Relaxed surfaces of HfIrAs (Pnma)

Miller indices refer to the conventional cell with roughly a = 6.6 Å, b = 4.0 Å, c = 7.5 Å. A slab's termination, or an adsorbate's site, needn't be the most stable one. Unless it was free, the lattice is the bulk crystal's, which may come from another functional.

A (210) slab (20 As, 20 Hf and 20 Ir atoms), relaxed in r2SCAN with the first 20 atoms held:
60
Lattice="7.5575 0 0 0 10.2712 0 0 0 26.3975" pbc="T T F"
Hf 6.175 2.396 11.165
Hf 5.162 7.531 11.165
As 4.689 4.831 11.325
As 6.647 9.967 11.325
As 2.868 1.246 12.549
As 0.911 6.382 12.549
Hf 1.383 3.682 12.708
Hf 2.396 8.817 12.708
Ir 0.501 0.781 13.109
Ir 3.278 5.916 13.109
Ir 4.279 3.2 13.288
Ir 7.057 8.335 13.288
Hf 5.162 0.299 13.689
Hf 6.175 5.434 13.689
As 6.647 2.734 13.849
As 4.689 7.87 13.849
As 2.868 4.285 15.073
As 0.911 9.421 15.073
Hf 2.396 1.585 15.232
Hf 1.383 6.72 15.232
As 0.982 0.6 7.293
As 2.797 5.735 7.293
Hf 2.272 3.116 7.815
Hf 1.506 8.251 7.815
As 4.781 2.186 7.897
As 6.555 7.322 7.897
Ir 3.325 0.24 8.357
Ir 0.454 5.376 8.357
Ir 7.117 2.366 8.502
Ir 4.219 7.501 8.502
Hf 5.317 4.851 8.683
Hf 6.019 9.986 8.683
As 0.943 3.512 10.125
As 2.836 8.648 10.125
Hf 1.408 0.742 10.189
Ir 3.422 2.926 10.214
Hf 2.371 5.877 10.189
Ir 0.356 8.061 10.214
Ir 4.359 0.277 10.884
Ir 6.978 5.413 10.884
Ir 0.58 3.703 15.513
Ir 3.199 8.839 15.513
Ir 7.201 1.055 16.184
Hf 5.186 3.239 16.208
Ir 4.135 6.19 16.184
Hf 6.15 8.374 16.208
As 4.722 0.468 16.272
As 6.614 5.604 16.272
Hf 2.24 4.265 17.715
Hf 1.538 9.401 17.715
Ir 3.338 1.615 17.895
Ir 0.44 6.75 17.895
Ir 7.104 3.74 18.04
Ir 4.232 8.875 18.04
As 1.002 1.794 18.501
As 2.776 6.93 18.501
Hf 6.051 0.865 18.583
Hf 5.285 6 18.583
As 4.761 3.381 19.104
As 6.576 8.516 19.104

A (112) slab (20 As, 20 Hf and 20 Ir atoms), relaxed in r2SCAN with the first 18 atoms held:
60
Lattice="7.6604 0 0 -3.5861 10.1458 0 0 0 26.397" pbc="T T F"
Ir -0.481 2.127 11.334
As 1.119 4.074 11.275
As -1.692 6.661 11.321
Ir 4.555 2.389 12.542
As 2.955 0.442 12.6
As 2.18 8.001 12.555
Hf -3.233 9.743 12.836
Hf -1.127 4.545 12.976
Ir 1.744 5.587 13.135
Ir 4.368 6.817 13.262
Hf -0.422 7.859 13.421
Hf 1.684 2.661 13.561
As 6.743 1.816 13.797
As 3.931 4.403 13.842
Ir 1.556 10.015 13.855
Ir 2.518 0.131 15.063
As 0.143 5.743 15.076
As -2.668 8.33 15.122
As 0.064 9.172 7.046
As 2.277 2.274 7.431
As -0.762 4.801 7.458
Ir 0.807 6.95 7.785
Hf 4.347 3.899 7.999
Hf 2.763 9.028 8.173
Ir -1.889 10.062 8.217
Ir 4.541 0.951 8.373
As 3.271 6.322 8.411
Hf -0.367 2.232 8.496
Hf -1.753 7.311 8.546
Ir 1.578 4.362 8.746
Ir -1.064 4.622 10.023
As 0.162 0.044 10.132
As 5.014 2.678 10.163
Hf 2.378 1.827 10.282
Hf 0.916 6.853 10.342
Ir 3.538 7.745 10.511
Ir -1.109 9.024 10.694
Hf 1.488 10.107 10.858
Hf 3.678 4.961 10.961
Hf 2.434 7.443 15.436
Hf 4.624 2.297 15.539
Ir -0.44 3.38 15.703
Ir 2.574 4.659 15.886
Hf 7.319 0.431 16.115
Hf 5.195 5.551 16.055
As 1.097 9.726 16.234
As 1.875 2.214 16.265
Ir -0.485 7.782 16.374
Ir 4.534 8.042 17.651
Hf 2.404 0.026 17.901
Hf 0.204 5.093 17.851
Ir 5.157 1.307 18.024
As 2.84 6.082 17.986
Ir 0.34 2.342 18.18
Hf 3.348 3.376 18.224
Hf 1.765 8.505 18.398
Ir 5.305 5.454 18.612
As -0.787 7.603 18.939
As 3.835 10.13 18.966
As 6.048 3.232 19.351

A (100) slab (16 As, 16 Hf and 16 Ir atoms), relaxed in r2SCAN with the first 20 atoms held:
48
Lattice="7.5575 0 0 0 7.9007 0 0 0 27.7616" pbc="T T F"
Ir 3.278 2.963 11.536
Ir 3.278 6.913 11.536
As 4.689 0.988 12.215
As 4.689 4.938 12.215
As 0.911 2.963 12.265
As 0.911 6.913 12.265
Ir 7.057 0.988 12.944
Ir 7.057 4.938 12.944
Hf 2.396 0.988 13.698
Hf 2.396 4.938 13.698
Hf 5.162 2.963 14.063
Hf 5.162 6.913 14.063
Ir 0.501 2.963 14.818
Ir 0.501 6.913 14.818
As 6.647 0.988 15.497
As 2.868 2.963 15.546
As 6.647 4.938 15.497
As 2.868 6.913 15.546
Ir 4.279 0.988 16.225
Ir 4.279 4.938 16.225
As 7.292 0.99 7.121
Hf 5.245 2.615 7.911
Hf 5.246 7.263 7.909
As 6.564 4.939 8.581
Ir 0.273 2.863 8.708
Ir 0.275 7.016 8.706
As 2.765 3.01 8.871
As 2.767 6.867 8.87
Ir 4.25 0.988 9.638
Ir 4.335 4.938 9.636
Hf 1.431 0.987 10.321
Hf 1.409 4.941 10.374
Hf 6.199 2.965 10.773
Hf 6.195 6.913 10.771
Hf 1.359 0.985 16.989
Hf 1.362 4.938 16.99
Hf 6.127 2.964 17.44
Hf 6.149 6.91 17.388
Ir 3.308 2.962 18.124
Ir 3.223 6.913 18.126
As 4.792 0.94 18.89
As 4.791 4.984 18.892
Ir 7.284 1.087 19.054
Ir 7.283 4.835 19.056
As 0.994 6.912 19.181
Hf 2.312 1.335 19.851
Hf 2.311 4.588 19.853
As 0.266 2.961 20.64

A (110) slab (16 As, 16 Hf and 16 Ir atoms), relaxed in r2SCAN:
48
Lattice="7.5575 0 0 0 7.6604 0 0 0 28.564" pbc="T T F"
As 2.819 3.925 7.522
As 6.483 5.413 7.839
Ir 0.4 3.532 8.328
Hf 5.259 2.974 8.53
Hf 1.475 6.115 8.599
As 0.971 1.093 8.843
Ir 4.345 5.378 9.096
Ir 3.292 0.402 9.605
Hf 6.184 7.317 9.858
Hf 2.403 3.152 10.146
Ir 7.055 2.416 10.597
As 4.709 1.832 10.941
Ir 0.495 5.176 10.858
As 2.892 5.849 10.976
Hf 5.249 4.477 11.491
Hf 1.412 0.392 11.73
Ir 4.362 7.367 12.39
As 6.718 6.578 12.482
As 0.897 3.035 12.574
Ir 3.289 2.348 12.913
Hf 6.215 1.644 13.347
Hf 2.385 5.203 13.536
Ir 7.055 4.508 14.133
As 2.855 0.186 14.303
As 4.702 3.889 14.261
Ir 0.503 7.227 14.431
Hf 5.173 6.532 15.028
Hf 1.342 2.43 15.217
Ir 4.269 1.727 15.651
As 6.66 1.039 15.99
As 0.839 5.157 16.082
Ir 3.195 4.368 16.174
Hf 6.146 3.682 16.834
Hf 2.309 7.258 17.073
As 2.848 2.243 17.623
As 4.666 5.886 17.588
Ir 7.063 6.559 17.706
Ir 0.502 1.658 17.967
Hf 5.154 0.922 18.418
Hf 1.373 4.418 18.706
Ir 4.266 3.672 18.959
Ir 3.213 6.357 19.468
As 6.587 2.981 19.721
Hf 2.298 1.101 20.034
Hf 6.083 5.619 19.965
Ir 7.157 0.542 20.236
As 1.074 6.322 20.725
As 4.738 0.149 21.042

A (210) slab (12 As, 12 Hf and 12 Ir atoms), relaxed in RPBE with the first 12 atoms held:
36
Lattice="7.6557 0 0 0 10.3979 0 0 0 21.4266" pbc="T T F"
As 0.923 3.389 10.053
As 2.905 8.588 10.053
Hf 1.403 0.655 10.216
Hf 2.425 5.854 10.216
Ir 3.323 2.921 10.62
Ir 0.504 8.12 10.62
Ir 4.332 0.166 10.807
Ir 7.151 5.365 10.807
Hf 6.253 2.432 11.21
Hf 5.231 7.631 11.21
As 4.751 4.897 11.373
As 6.733 10.096 11.373
As 0.952 0.413 7.215
As 2.876 5.612 7.215
As 4.858 2.089 7.82
Hf 2.35 2.976 7.825
As 6.626 7.288 7.82
Hf 1.477 8.174 7.825
Ir 3.285 0.19 8.257
Ir 0.543 5.389 8.257
Ir 7.184 2.151 8.48
Ir 4.3 7.35 8.48
Hf 5.49 4.785 8.748
Hf 5.994 9.984 8.748
Hf 1.662 3.501 12.678
Hf 2.166 8.7 12.678
Ir 0.472 0.936 12.946
Ir 3.356 6.135 12.946
Ir 4.371 2.897 13.17
Ir 7.113 8.096 13.17
Hf 5.305 0.112 13.601
As 2.798 0.998 13.606
Hf 6.178 5.311 13.601
As 1.03 6.197 13.606
As 6.704 2.674 14.212
As 4.78 7.873 14.212

A (210) slab with N added as an adsorbate (12 As, 12 Hf, 12 Ir and 1 N atoms), relaxed in RPBE with the first 18 atoms held:
37
Lattice="7.6557 0 0 0 10.3979 0 0 0 21.4266" pbc="T T F"
As 0.952 0.413 5.965
As 2.876 5.612 5.965
As 4.858 2.089 6.57
Hf 2.35 2.976 6.575
As 6.626 7.288 6.57
Hf 1.477 8.174 6.575
Ir 3.285 0.19 7.007
Ir 0.543 5.389 7.007
Ir 7.184 2.151 7.23
Ir 4.3 7.35 7.23
Hf 5.49 4.785 7.498
Hf 5.994 9.984 7.498
As 0.923 3.389 8.803
As 2.905 8.588 8.803
Hf 1.403 0.655 8.966
Hf 2.425 5.854 8.966
Ir 3.323 2.921 9.37
Ir 0.504 8.12 9.37
Ir 4.204 0.238 9.72
Ir 7.198 5.384 9.714
Hf 6.126 2.317 9.87
Hf 5.342 7.499 9.87
As 6.68 9.985 10.048
As 4.751 4.771 10.119
Hf 2.323 9.028 11.455
Hf 1.441 3.853 11.616
Ir 3.414 6.171 11.632
As 1.005 6.631 11.598
Ir 0.302 0.938 11.661
As 2.714 1.33 12.021
Ir 4.473 3.157 12.023
Ir 7.007 8.446 11.989
Hf 5.167 0.221 12.283
Hf 6.293 5.481 12.384
As 4.701 7.97 12.914
As 6.631 2.537 13.041
N 0.021 4.132 13.144
